Relaxed structures: amorphous SiO2/HfO2 with an oxide layer of 50% P and 50% Sr

Each slab has the added oxide between SiO2 below and HfO2 above. Learned potentials melted, quenched and relaxed it. DFT then relaxed only its middle, for up to 12 steps.

A slab (Hf24O110P4Si24Sr4), relaxed in r2SCAN:
166
Lattice="10.5 0 0 0 10.5 0 0 0 30" pbc="T T F"
O 5.556 5.339 5.394
O 2.915 6.08 5.42
O 3.831 10.454 5.433
O 4.749 7.971 5.514
O 6.627 9.704 5.537
O 1.243 9.675 5.668
O 7.293 3.114 5.946
Si 4.431 6.442 5.899
O 9.223 9.119 5.936
Si 5.069 9.499 5.973
O 1.045 4.351 6.054
O 0.517 7.113 6.053
Si 2.395 0.167 6.231
O 1.891 1.73 6.286
Si 1.555 5.878 6.31
O 9.864 2.401 6.357
Si 6.113 4.17 6.392
Si 0.204 8.68 6.444
Si 7.862 9.688 6.614
Si 0.844 2.901 6.791
Si 8.362 2.306 6.923
O 4.822 3.277 6.864
O 8.015 0.734 7.102
O 4.457 6.346 7.513
O 5.171 9.845 7.572
O 6.718 4.893 7.731
O 2.683 10.059 7.718
O 7.599 8.615 7.829
O 1.917 5.953 7.891
O 0.293 8.938 8.051
Si 4.509 2.993 8.444
O 8.348 3.036 8.394
O 0.941 3.118 8.404
O 3.85 1.557 8.643
Si 3.371 5.82 8.576
Si 4.021 10.445 8.553
Si 7.117 3.914 8.975
O 3.652 4.265 8.993
O 5.889 2.916 9.283
Si 7.615 8.656 9.472
Si 0.192 8.69 9.665
O 3.615 6.809 9.826
Si 0.817 3.14 9.99
O 9.134 8.634 9.999
O 3.962 9.819 10.008
O 6.924 7.324 10.109
O 6.942 10.005 10.076
O 7.374 4.771 10.298
O 0.802 7.31 10.298
O 0.841 9.982 10.417
O 9.842 2.647 10.46
O 1.133 4.648 10.47
O 1.813 2.008 10.614
Si 6.843 6.068 11.121
Si 1.079 6.042 11.296
Si 1.344 0.663 11.396
Si 3.899 6.854 11.421
Si 4.059 9.928 11.612
O 5.305 6.057 11.699
Si 7 10.401 11.693
O 7.956 1.255 11.827
Si 9.32 2.108 11.899
O 5.385 0.239 12.048
O 2.515 6.273 12.025
O 4.15 8.35 12.077
O 2.671 0.108 12.199
O 0.128 1.171 12.421
O 10.421 5.844 12.412
O 7.813 5.975 12.431
O 7.462 9.181 12.564
O 9.103 3.488 12.746
Si 9.097 5.101 12.973
O 3.372 3.175 14.157
Sr 6.338 8.174 14.262
O 9.107 5.317 14.599
O 6.83 4.22 14.78
O 2.826 5.674 14.768
Sr 1.594 1.375 15.007
P 2.788 4.207 15.132
O 6.335 0.406 15.177
O 1.328 3.77 15.44
Sr 5.239 2.488 15.532
P 7.836 4.99 15.554
O 0.504 9.877 15.758
O 7.364 6.401 15.957
Sr 0.827 6.038 16.182
O 7.397 9.025 16.226
O 3.41 0.767 16.348
O 3.612 4.041 16.473
P 6.937 10.475 16.491
O 8.423 4.252 16.749
O 9.824 7.933 16.853
P 0.49 8.967 16.94
O 8.167 0.788 16.953
O 1.795 8.215 17.222
O 5.922 0.047 17.672
Hf 7.868 7.605 17.695
O 5.919 7.887 18.122
Hf 3.618 0.808 18.228
O 2.247 2.413 18.283
O 4.904 2.466 18.321
O 10.398 5.558 18.34
O 2.448 5.838 18.283
O 0.182 9.77 18.27
O 4.944 5.583 18.455
O 9.885 2.325 18.611
Hf 3.474 4.073 18.573
Hf 3.822 7.377 18.615
Hf 9.024 4.221 18.762
O 3.961 9.35 18.759
Hf 8.97 0.472 18.863
O 7.882 6.083 19.003
O 7.995 9.102 19.024
Hf 5.97 9.437 19.623
O 7.309 3.817 19.773
O 2.145 0.513 19.854
O 7.368 0.857 19.897
Hf 1.034 2.298 19.917
Hf 1.053 5.891 19.936
Hf 6.005 2.299 20.024
Hf 6.185 5.639 19.976
O 2.131 4.077 20.147
O 2.397 7.591 20.09
Hf 1.192 9.22 20.103
O 4.876 0.595 20.38
O 5.125 7.513 20.407
O 10.367 7.614 20.433
O 10.199 0.483 20.483
O 4.837 4.048 20.462
O 10.126 4.141 20.477
O 0.858 2.315 22.093
O 6.108 2.315 22.091
O 0.859 5.816 22.095
O 6.109 5.817 22.093
O 0.862 9.31 22.098
O 6.109 9.313 22.094
O 3.581 2.323 22.287
O 8.83 2.314 22.285
O 3.58 5.826 22.289
O 8.831 5.818 22.289
O 3.581 9.321 22.288
O 8.833 9.315 22.288
Hf 4.696 0.571 22.575
Hf 9.947 0.566 22.576
Hf 4.696 4.074 22.575
Hf 9.946 4.067 22.576
Hf 4.699 7.572 22.577
Hf 9.95 7.567 22.581
Hf 2.111 2.322 23.677
Hf 7.358 2.315 23.676
Hf 2.111 5.822 23.681
Hf 7.361 5.816 23.678
Hf 2.113 9.319 23.682
Hf 7.362 9.315 23.678
O 6.064 0.57 24.05
O 6.065 4.07 24.049
O 0.815 0.571 24.051
O 3.257 0.573 24.1
O 8.506 0.565 24.1
O 0.815 4.072 24.051
O 3.257 4.073 24.101
O 8.506 4.064 24.099
O 0.819 7.566 24.056
O 3.263 7.574 24.108
O 6.069 7.567 24.051
O 8.511 7.567 24.106

A slab (Hf24O110P4Si24Sr4), relaxed in r2SCAN:
166
Lattice="10.5 0 0 0 10.5 0 0 0 30" pbc="T T F"
O 7.792 6.409 5.489
O 9.318 0.576 5.602
O 6.5 4.325 5.642
O 5.131 6.697 5.597
O 0.735 9.336 5.626
O 4.4 3.028 5.679
O 9.634 3.344 5.772
O 7.236 1.981 5.927
O 1.735 3.892 5.864
O 2.828 7.731 5.886
O 10.344 5.91 5.98
Si 6.416 5.857 6.063
Si 5.953 2.95 6.244
O 9.013 8.357 6.242
Si 8.843 1.992 6.262
Si 9.833 9.723 6.338
Si 0.259 4.372 6.383
Si 9.035 6.769 6.444
Si 2.049 9.017 6.484
Si 3.193 3.701 6.592
O 2.794 10.474 6.591
Si 3.943 6.858 6.699
O 3.531 5.275 7.073
O 3.059 2.506 7.714
O 6.294 5.914 7.693
O 9.304 1.963 7.831
O 5.747 2.725 7.832
Si 2.815 0.906 7.944
O 4.352 7.884 7.936
O 9.842 10.011 7.939
O 0.318 4.396 8.01
O 8.743 6.346 8.017
O 1.593 8.544 7.966
O 1.346 0.961 8.635
Si 10.226 0.905 8.665
O 3.918 0.04 8.829
Si 7.461 5.685 8.795
O 7.516 4.09 9.112
Si 4.171 8.956 9.132
O 1.539 6.328 9.214
Si 6.228 3.057 9.306
Si 0.649 5.029 9.416
Si 1.351 7.91 9.652
O 10.059 8.085 9.707
O 2.944 8.455 10.018
O 5.513 8.863 10.014
O 6.602 1.704 10.081
O 4.885 3.606 10.122
O 7.518 6.655 10.097
O 1.549 3.966 10.236
O 10.255 1.254 10.271
O 9.837 5.209 10.365
Si 8.79 7.631 10.609
O 2.817 1.787 10.837
Si 1.19 1.348 11.115
O 7.9 8.906 11.175
Si 3.999 2.842 11.279
O 1.325 7.8 11.426
Si 6.263 8.883 11.428
Si 6.485 1.401 11.682
O 1.3 10.451 11.766
Si 1.583 3.932 11.855
Si 9.762 5.418 12.001
O 9.219 6.953 12.079
O 6.034 10.378 12.08
O 0.839 2.526 12.236
O 3.188 3.981 12.178
O 7.896 1.74 12.318
O 5.131 2.189 12.251
O 0.852 5.22 12.475
Sr 3.661 6.718 12.478
Si 1.568 9.025 12.509
O 5.822 7.908 12.581
O 8.896 4.405 12.805
O 3.037 8.921 13.183
O 0.444 8.875 13.683
Hf 8.832 2.623 13.802
Sr 8.484 8.723 13.912
Sr 4.681 10.182 14.481
O 8.82 0.868 14.791
O 2.119 6.518 14.827
O 7.421 3.022 15.005
O 10.456 3.28 15.007
O 4.319 5.431 15.022
O 2.328 3.973 15.211
O 1.763 1.603 15.527
Hf 0.992 8.15 15.508
P 2.935 5.445 15.587
O 7.028 9.68 15.639
O 6.89 7.217 15.709
P 1.188 3.063 15.805
O 9.767 7.356 15.807
O 2.64 9.779 15.824
Sr 6.465 4.833 16.243
O 0.252 10.094 16.184
O 5.538 1.343 16.313
Hf 7.527 1.297 16.26
P 1.596 0.238 16.383
P 6.825 8.448 16.566
O 2.718 5.601 17.063
O 5.449 8.651 17.222
O 1.031 3.241 17.284
O 1.139 7.821 17.521
O 7.412 2.877 17.627
O 7.967 8.423 17.649
O 1.867 0.629 17.805
O 8.5 5.325 17.822
Hf 9.598 6.936 17.868
O 4.685 3.663 18.084
O 7.339 0.434 18.244
Hf 5.463 1.795 18.323
O 0.46 5.637 18.756
Hf 2.19 6.731 18.817
O 4.254 6.773 18.817
O 4.343 0.237 18.905
Hf 4.719 8.833 19.116
Hf 7.962 3.938 19.229
Hf 1.145 3.749 19.279
O 10.184 0.024 19.498
Hf 8.3 9.642 19.468
Hf 4.739 4.921 19.619
O 6.615 5.338 19.626
Hf 1.57 0.181 19.746
O 9.501 7.97 19.656
O 2.359 2.216 19.82
O 9.808 3.166 19.849
O 2.668 4.958 19.847
O 2.653 8.618 19.777
O 6.347 2.719 19.936
O 6.469 8.641 19.93
O 1.081 1.251 21.501
O 4.579 1.252 21.501
O 8.08 1.252 21.503
O 1.081 6.502 21.493
O 4.582 6.503 21.493
O 8.083 6.503 21.495
O 1.082 3.778 21.691
O 4.578 3.777 21.688
O 8.08 3.779 21.691
O 1.081 9.029 21.691
O 4.586 9.031 21.69
O 8.085 9.032 21.687
Hf 2.83 2.66 21.983
Hf 6.329 2.663 21.98
Hf 9.83 2.663 21.982
Hf 2.834 7.915 21.974
Hf 6.335 7.915 21.974
Hf 9.832 7.914 21.977
Hf 1.083 5.25 23.078
Hf 4.58 5.251 23.076
Hf 8.081 5.251 23.078
Hf 1.082 10.498 23.085
Hf 4.584 10.498 23.084
Hf 8.083 10.498 23.084
O 2.83 6.543 23.446
O 6.332 6.546 23.448
O 2.829 1.291 23.459
O 6.327 1.295 23.457
O 9.833 1.293 23.457
O 2.832 4.101 23.508
O 6.329 4.105 23.502
O 9.83 4.103 23.506
O 9.834 6.544 23.45
O 2.834 9.349 23.504
O 9.83 9.35 23.509
O 6.336 9.351 23.506

A slab (Hf24O110P4Si24Sr4), relaxed in r2SCAN:
166
Lattice="10.5 0 0 0 10.5 0 0 0 30" pbc="T T F"
O 3.676 7.601 5.332
O 5.307 5.463 5.547
O 3.082 10.198 5.466
O 2.122 2.226 5.628
O 2.661 4.949 5.622
O 0.123 4.007 5.824
O 5.762 9.239 5.839
Si 3.829 6.07 5.929
Si 4.127 9.036 6.011
O 0.396 0.261 6.057
O 7.866 4.524 6.081
O 7.292 7.121 6.072
O 8.358 9.813 6.136
Si 1.979 0.696 6.204
O 8.884 2.026 6.182
Si 1.704 3.715 6.185
Si 6.698 5.622 6.428
Si 9.169 3.607 6.506
Si 7.172 8.71 6.505
Si 9.377 0.523 6.634
O 3.804 6.419 7.512
O 4.008 9.13 7.628
O 2.336 0.606 7.799
O 1.901 3.538 7.788
O 6.119 5.39 7.98
O 9.402 3.874 8.091
O 7.287 8.563 8.139
O 9.405 0.626 8.261
O 8.967 6.445 8.375
Si 3.455 10.267 8.623
Si 4.685 5.792 8.703
Si 9.754 5.168 8.996
O 0.86 5.498 9.048
Si 8.414 7.812 9.049
O 4.608 0.813 9.146
Si 2.036 4.342 9.174
O 3.623 4.697 9.321
O 9.484 8.924 9.46
Si 8.962 10.461 9.671
O 2.813 9.515 9.877
O 7.308 0.075 9.989
O 4.948 6.747 9.998
Si 5.75 0.652 10.347
O 7.734 7.362 10.434
O 1.605 3.481 10.472
O 9.205 4.874 10.461
O 9.966 0.486 10.835
O 6.163 2.117 10.903
Si 3.279 9.556 11.422
O 4.772 10.331 11.443
Si 4.74 6.901 11.618
O 3.608 8.044 11.924
Si 7.672 7.465 12.034
Si 1.355 3.421 12.077
Si 9.12 4.782 12.066
O 1.899 10.142 12.138
Si 0.443 0.454 12.155
Si 6.825 2.525 12.342
O 8.029 3.608 12.314
O 4.306 5.504 12.284
O 6.111 7.279 12.374
O 0.807 1.976 12.465
O 0.177 4.488 12.548
O 8.093 8.946 12.53
O 8.627 6.252 12.626
O 2.789 3.561 12.792
O 7.471 1.13 12.93
O 5.532 3.209 13.065
Si 4.231 4.177 13.194
Si 8.315 10.303 13.408
O 9.944 10.488 13.359
O 4.148 4.56 14.785
O 7.742 10.062 14.907
O 9.006 4.49 15.121
Sr 0.027 6.254 15.495
O 6.54 7.916 15.568
O 2.417 2.956 15.719
O 9.061 8.077 15.732
O 4.866 2.365 15.869
P 3.821 3.44 15.941
P 7.739 8.765 15.897
O 9.134 2.168 16.182
O 2.139 7.266 16.248
P 9.062 3.687 16.403
Sr 0.928 1.542 16.919
Sr 6.797 1.502 16.926
Sr 4.978 6.695 16.855
O 1.022 9.445 17.109
O 7.759 3.962 17.233
O 10.396 4.125 17.151
O 3.975 4.341 17.187
O 7.542 9.52 17.229
P 2.128 8.389 17.255
O 3.576 8.954 17.343
O 1.842 7.869 18.718
O 2.095 2.769 18.897
O 5.745 0.214 19.021
O 5.759 2.898 18.991
O 5.657 5.449 19.024
O 5.755 8.154 18.977
O 9.288 0.188 19.069
O 9.195 2.876 19.131
O 2.189 5.29 19.144
O 9.221 8.164 19.08
O 2.238 0.008 19.206
O 9.194 5.408 19.19
Hf 3.931 4.075 19.299
Hf 7.517 9.306 19.346
Hf 0.398 4.098 19.358
Hf 7.486 4.106 19.37
Hf 0.371 9.367 19.412
Hf 4.125 9.472 19.35
Hf 2.187 1.507 20.588
Hf 9.208 1.518 20.623
Hf 5.732 1.558 20.6
Hf 2.167 6.668 20.605
Hf 5.696 6.75 20.576
Hf 9.203 6.778 20.622
O 3.842 7.893 20.592
O 3.924 2.637 20.742
O 0.517 7.911 20.843
O 7.434 7.888 20.829
O 0.483 2.658 20.851
O 7.445 2.666 20.872
O 4.049 0.128 21.05
O 7.463 0.111 20.996
O 3.971 5.362 21.024
O 7.389 5.381 21.037
O 0.434 0.12 21.06
O 0.453 5.366 21.056
O 2.205 1.262 22.722
O 5.705 1.265 22.717
O 9.196 1.264 22.719
O 2.207 6.513 22.727
O 5.71 6.516 22.728
O 9.198 6.514 22.73
O 2.21 3.985 22.915
O 5.706 3.987 22.921
O 9.205 3.988 22.918
O 2.208 9.235 22.918
O 5.711 9.234 22.921
O 9.207 9.234 22.918
Hf 0.458 5.101 23.207
Hf 3.958 5.101 23.209
Hf 7.456 5.104 23.212
Hf 0.457 10.349 23.203
Hf 3.96 10.348 23.202
Hf 7.458 10.35 23.202
Hf 2.207 2.512 24.305
Hf 5.706 2.51 24.305
Hf 9.204 2.513 24.304
Hf 2.209 7.764 24.31
Hf 5.71 7.763 24.315
Hf 9.207 7.765 24.314
O 0.45 1.217 24.675
O 3.96 1.214 24.675
O 7.453 1.217 24.676
O 0.458 3.657 24.727
O 3.955 3.657 24.734
O 7.456 3.659 24.735
O 0.459 6.467 24.682
O 3.958 6.467 24.684
O 7.455 6.467 24.692
O 0.458 8.91 24.733
O 3.959 8.909 24.732
O 7.46 8.912 24.737

A slab (Hf24O110P4Si24Sr4), relaxed in r2SCAN:
166
Lattice="10.5 0 0 0 10.5 0 0 0 30" pbc="T T F"
O 2.317 4.683 5.32
O 4.77 3.497 5.513
O 10.159 4.002 5.482
O 4.715 6.122 5.591
O 7.372 3.883 5.872
Si 3.841 4.795 5.912
O 1.594 2.268 6.094
Si 1.159 3.825 6.108
O 6.919 7.622 6.124
O 6.469 1.469 6.346
Si 6.066 3.047 6.396
Si 8.874 3.632 6.434
O 2.811 0.039 6.466
O 8.157 9.908 6.467
Si 5.41 7.195 6.6
O 8.982 2.022 6.727
O 4.389 8.449 6.668
O 9.612 7.793 6.881
Si 7.846 0.887 7.023
Si 8.081 8.376 7.008
Si 2.26 1.358 7.242
Si 3.17 9.232 7.359
O 3.602 4.779 7.511
O 1.856 8.238 7.526
O 1.033 4.197 7.695
O 8.996 4.578 7.756
O 5.712 3.369 7.968
Si 0.318 7.854 8.001
O 3.384 2.216 8.055
O 5.585 6.609 8.115
O 1.217 0.791 8.345
Si 4.162 3.597 8.454
O 7.768 0.681 8.608
Si 10.361 4.846 8.609
O 7.567 8.204 8.567
O 3.718 9.927 8.736
O 0.245 6.421 8.775
O 10.392 9.069 8.978
Si 6.356 7.444 9.28
Si 0.717 10.328 9.548
O 5.613 0.93 9.914
Si 7.182 1.309 9.96
O 3.89 3.94 10.005
O 5.539 8.634 10.027
Si 4.741 10.058 9.997
O 7.748 2.837 10.112
O 10.085 4.173 10.074
O 6.888 6.285 10.235
O 10.289 0.862 10.353
O 1.701 9.54 10.579
Si 8.865 3.63 11.011
O 7.819 0.549 11.251
O 3.973 10.233 11.421
Si 9.344 0.905 11.639
Si 4.19 3.924 11.637
O 5.821 4.13 11.639
Si 6.709 5.469 11.609
Si 2.732 9.268 11.8
O 8.209 4.854 11.852
O 3.398 7.8 11.961
O 9.418 2.498 12.126
O 3.658 5.314 12.381
O 3.73 2.676 12.464
O 5.924 6.561 12.545
O 9.83 10.303 12.666
Si 4.305 6.73 12.793
O 1.865 9.603 13.146
O 10.373 7.804 13.417
Si 0.295 9.375 13.547
O 1.382 5.929 14.274
O 9.352 5.624 14.371
O 4.299 7.278 14.38
Sr 4.055 1.593 14.48
P 0.041 6.581 14.479
O 4.635 9.781 14.508
O 6.656 8.226 14.82
Sr 10.158 3.313 14.892
O 0.051 10.019 14.98
P 5.207 8.507 15.052
O 2.241 2.857 15.758
O 10.444 7.261 15.846
O 7.934 2.963 15.853
Sr 8.025 6.916 16.245
Sr 2.516 7.036 16.275
O 5.621 2.056 16.589
O 4.868 8.329 16.564
Si 0.146 10.046 16.579
P 6.791 3.05 16.811
O 0.202 1.146 16.917
P 2.16 3.777 16.945
O 0.807 4.553 16.921
O 6.313 4.526 16.965
O 3.326 4.727 17.133
O 1.372 9.095 17.085
O 9.399 9.418 17.447
O 7.168 2.631 18.301
O 1.971 2.962 18.334
O 4.029 10.32 18.447
O 9.329 6.655 18.465
O 4.052 6.841 18.482
O 6.605 6.884 18.463
O 1.407 6.717 18.564
O 6.623 10.17 18.55
O 9.645 3.361 18.685
Hf 5.198 5.18 18.654
Hf 0.182 8.384 18.723
Hf 5.225 8.566 18.677
Hf 5.357 1.361 18.816
Hf 0.248 1.647 18.853
O 4.625 3.23 18.872
Hf 0.064 5.132 18.93
O 0.92 10.288 19.192
O 9.108 1.301 20.018
Hf 7.921 6.771 20.019
Hf 8.088 3.234 20.072
Hf 2.751 6.786 20.102
O 9.081 8.566 20.097
Hf 2.717 10.247 20.093
Hf 7.882 10.175 20.103
Hf 3.02 3.228 20.186
O 6.613 4.889 20.235
O 3.905 5.097 20.328
O 3.87 8.552 20.259
O 3.935 1.396 20.386
O 9.097 5.055 20.409
O 6.606 1.504 20.526
O 1.435 1.764 20.542
O 1.373 4.912 20.472
O 6.543 8.463 20.524
O 1.346 8.341 20.558
O 2.492 3.238 22.189
O 7.743 3.235 22.192
O 2.487 6.745 22.187
O 7.739 6.734 22.191
O 2.494 10.236 22.185
O 7.745 10.229 22.193
O 5.219 3.236 22.386
O 10.466 3.238 22.381
O 5.214 6.736 22.383
O 10.463 6.738 22.38
O 5.219 10.236 22.385
O 10.468 10.237 22.38
Hf 1.084 1.487 22.67
Hf 6.334 1.485 22.678
Hf 1.081 4.989 22.671
Hf 6.331 4.988 22.677
Hf 1.083 8.488 22.669
Hf 6.332 8.486 22.676
Hf 3.747 3.235 23.773
Hf 8.999 3.235 23.773
Hf 3.744 6.737 23.771
Hf 8.997 6.736 23.773
Hf 3.747 10.235 23.77
Hf 9.002 10.233 23.772
O 2.455 1.488 24.142
O 7.708 1.488 24.148
O 2.452 4.991 24.142
O 7.705 4.988 24.147
O 2.454 8.492 24.142
O 7.705 8.485 24.149
O 4.896 1.485 24.199
O 10.148 1.485 24.193
O 4.892 4.987 24.199
O 10.146 4.987 24.196
O 4.895 8.484 24.198
O 10.147 8.486 24.196

A slab (Hf24O110P4Si24Sr4), relaxed in r2SCAN:
166
Lattice="10.5 0 0 0 10.5 0 0 0 30" pbc="T T F"
O 1.498 8.148 5.302
O 4.139 8.991 5.432
O 9.318 9.075 5.404
O 3.448 6.298 5.722
O 6.758 9.815 5.672
Si 2.994 7.885 5.905
Si 0.307 8.926 6.093
O 0.81 10.486 6.197
Si 8.231 9.89 6.33
Si 5.265 9.789 6.358
O 5.073 0.924 6.533
O 8.931 0.849 6.722
O 4.364 3.748 6.763
O 0.397 2.699 6.975
Si 3.603 5.219 6.983
Si 0.012 1.104 7.085
Si 4.455 2.186 7.37
O 2.082 4.79 7.414
O 2.825 8.132 7.513
O 10.45 8.149 7.512
O 2.952 1.601 7.568
O 5.263 8.869 7.736
O 8.076 9.159 7.763
Si 1.056 3.74 8.083
O 4.382 6.175 8.091
O 8.307 6.559 8.183
Si 9.045 8.014 8.341
Si 4.171 7.804 8.371
O 0.596 0.721 8.583
O 5.297 2.321 8.769
Si 2.056 1.378 8.901
O 6.665 4.502 8.884
O 10.365 4.466 8.89
O 1.798 2.927 9.313
Si 7.614 5.704 9.415
Si 5.953 3.345 9.849
O 9.358 8.481 9.838
O 4.057 8.189 9.914
O 2.776 0.557 10.067
O 6.642 6.665 10.334
Si 10.21 4.638 10.524
O 8.745 5.355 10.527
O 4.655 4.042 10.642
O 6.859 2.65 10.93
O 0.971 5.664 10.874
Si 9.105 8.752 11.369
Si 3.923 8.298 11.503
O 10.238 3.5 11.64
Si 2.957 0.645 11.659
Si 6.666 7.271 11.817
O 7.558 8.631 11.808
O 2.649 7.405 11.913
O 3.833 9.839 12.027
O 9.638 10.152 11.976
O 3.403 2.136 12.124
Si 4.17 3.656 12.134
Si 1.936 5.977 12.106
O 9.959 7.584 12.08
O 5.181 7.659 12.26
O 1.547 0.5 12.452
O 2.853 4.67 12.476
O 7.239 6.322 13.029
Sr 7.223 2.516 13.209
Si 0.21 10.404 13.165
O 5.176 3.664 13.33
Sr 1.112 2.913 13.355
O 1.094 6.235 13.517
Si 0.023 7.459 13.565
O 0.538 8.975 13.972
O 10.277 1.018 14.213
Si 7.733 6.743 14.499
O 9.292 7.075 14.516
O 6.901 8.088 15.042
O 7.066 1.283 15.517
O 4.65 7.065 15.451
O 7.5 5.549 15.575
P 5.7 7.933 16.039
O 2.624 0.871 16.08
Sr 0.309 0.014 16.407
O 0.734 6.054 16.363
Sr 3.314 5.383 16.494
O 4.45 2.675 16.588
O 5.272 9.161 16.799
P 7.633 1.291 16.891
P 3.102 2.029 16.872
O 2.017 3.156 16.937
O 9.523 8.007 16.982
O 1.528 8.344 17.04
O 8.421 2.652 17.108
Si 7.013 5.588 17.123
P 0.388 7.29 17.1
O 8.567 0.15 17.286
O 6.41 7.163 17.301
O 5.733 4.689 17.399
O 6.548 1.346 18.089
O 8.115 5.465 18.28
O 3.288 1.737 18.462
Hf 5.293 3.059 18.589
O 0.178 1.937 18.744
O 0.363 7.066 18.689
O 3.566 7.127 18.676
Hf 9.014 3.285 18.916
O 3.551 4.326 18.878
O 0.192 4.481 18.88
Hf 5.227 8.498 18.886
O 0.192 9.664 18.937
O 3.563 9.685 18.895
Hf 8.94 8.566 19.011
O 7.094 9.316 19.035
Hf 1.768 3.21 19.166
Hf 1.977 8.435 19.201
O 7.037 3.586 19.436
O 5.663 6.877 20.039
Hf 7.01 0.52 20.245
O 8.7 1.688 20.228
Hf 0.065 0.632 20.334
O 5.272 1.702 20.264
Hf 7.131 5.461 20.324
Hf 3.696 5.788 20.303
O 8.819 7.021 20.276
Hf 3.57 0.581 20.368
Hf 0.118 5.846 20.381
O 1.887 1.773 20.615
O 1.904 7.002 20.632
O 1.865 4.499 20.805
O 5.284 4.542 20.849
O 8.984 4.491 20.815
O 1.868 9.741 20.823
O 5.292 9.686 20.758
O 8.899 9.764 20.77
O 0.118 0.396 22.457
O 3.603 0.388 22.451
O 7.122 0.39 22.456
O 0.119 5.645 22.452
O 3.619 5.641 22.455
O 7.101 5.644 22.456
O 3.612 3.112 22.638
O 7.107 3.118 22.644
O 0.118 8.368 22.644
O 3.616 8.364 22.646
O 0.113 3.122 22.654
O 7.119 8.368 22.654
Hf 1.866 4.235 22.935
Hf 5.358 4.237 22.939
Hf 8.86 4.233 22.937
Hf 1.866 9.486 22.937
Hf 5.365 9.479 22.936
Hf 8.869 9.487 22.943
Hf 0.114 1.649 24.04
Hf 3.61 1.648 24.032
Hf 7.11 1.651 24.035
Hf 0.118 6.901 24.035
Hf 3.615 6.897 24.039
Hf 7.114 6.897 24.041
O 1.862 0.357 24.412
O 5.36 0.357 24.399
O 8.868 0.359 24.414
O 1.867 5.608 24.406
O 5.36 5.605 24.417
O 8.863 5.608 24.403
O 1.867 2.8 24.463
O 5.357 2.798 24.463
O 8.856 2.798 24.462
O 1.865 8.05 24.465
O 5.364 8.047 24.466
O 8.87 8.048 24.466
